Relaxed point defects in Sr4AsTe2Br (I4/mmm)

Each is one defect in a periodic cell, named by the atoms that it adds and removes. Nearby atoms may have rearranged, and its site needn't be the most stable one. Unless it was free, the lattice is the bulk crystal's, which may come from another functional.

One Br vacancy (As8Br7Sr32Te16, net moment 1 μB), relaxed in r2SCAN+rVV10:
63
Lattice="-12.9594 0 0 -12.9594 -12.9594 0 6.4797 6.4797 13.2926" pbc="T T T"
Sr -19.439 -9.721 0.005
Br -16.199 -9.72 0
Br -9.72 -9.72 0
Sr -16.198 -6.48 0.005
As -12.959 -6.48 0
Sr -9.721 -6.48 0.005
As -6.48 -6.48 0.014
Br -9.72 -3.24 0
Sr -6.48 -3.239 0.005
Br -3.24 -3.24 0
As -6.48 0 0
Sr -12.959 -6.48 3.014
Sr -6.48 -6.48 3.026
Sr -6.48 0 3.014
Sr 0 0 2.992
Te -19.439 -9.72 3.327
Te -12.959 -9.719 3.318
Te -16.198 -6.48 3.327
Te -9.72 -6.48 3.327
Te -12.959 -3.24 3.318
Te -6.48 -3.239 3.327
Te -9.719 0 3.318
Te -3.24 0 3.318
Sr -16.197 -9.721 3.631
Sr -9.721 -9.721 3.631
Sr -9.721 -3.238 3.631
Sr -3.238 -3.238 3.631
Sr -16.195 -6.48 6.646
Br -12.959 -6.48 6.646
Sr -9.724 -6.48 6.646
Br -6.48 -6.48 6.646
Sr -12.959 -3.232 6.646
As -9.722 -3.238 6.646
Sr -6.48 -3.236 6.646
As -3.238 -3.238 6.646
Sr -9.728 0 6.646
Br -6.48 0 6.646
Sr -3.232 0 6.646
Sr -6.48 3.236 6.646
As -3.238 3.238 6.646
Sr 0 3.232 6.646
As 3.238 3.238 6.646
Sr -9.721 -3.238 9.661
Sr -3.238 -3.238 9.661
Sr -3.238 3.238 9.661
Sr 3.238 3.238 9.661
Te -16.198 -6.48 9.966
Te -9.72 -6.48 9.966
Te -12.959 -3.24 9.975
Te -6.48 -3.239 9.966
Te -9.719 0 9.975
Te -3.24 0 9.975
Te -6.48 3.239 9.966
Te 0 3.24 9.975
Sr -12.959 -6.48 10.279
Sr -6.48 -6.48 10.267
Sr -6.48 0 10.279
Sr 0 0 10.301
Sr -16.198 -6.48 13.288
Sr -9.721 -6.48 13.288
As -6.48 -6.48 13.278
Sr -6.48 -3.239 13.288
Sr -6.48 3.239 13.288
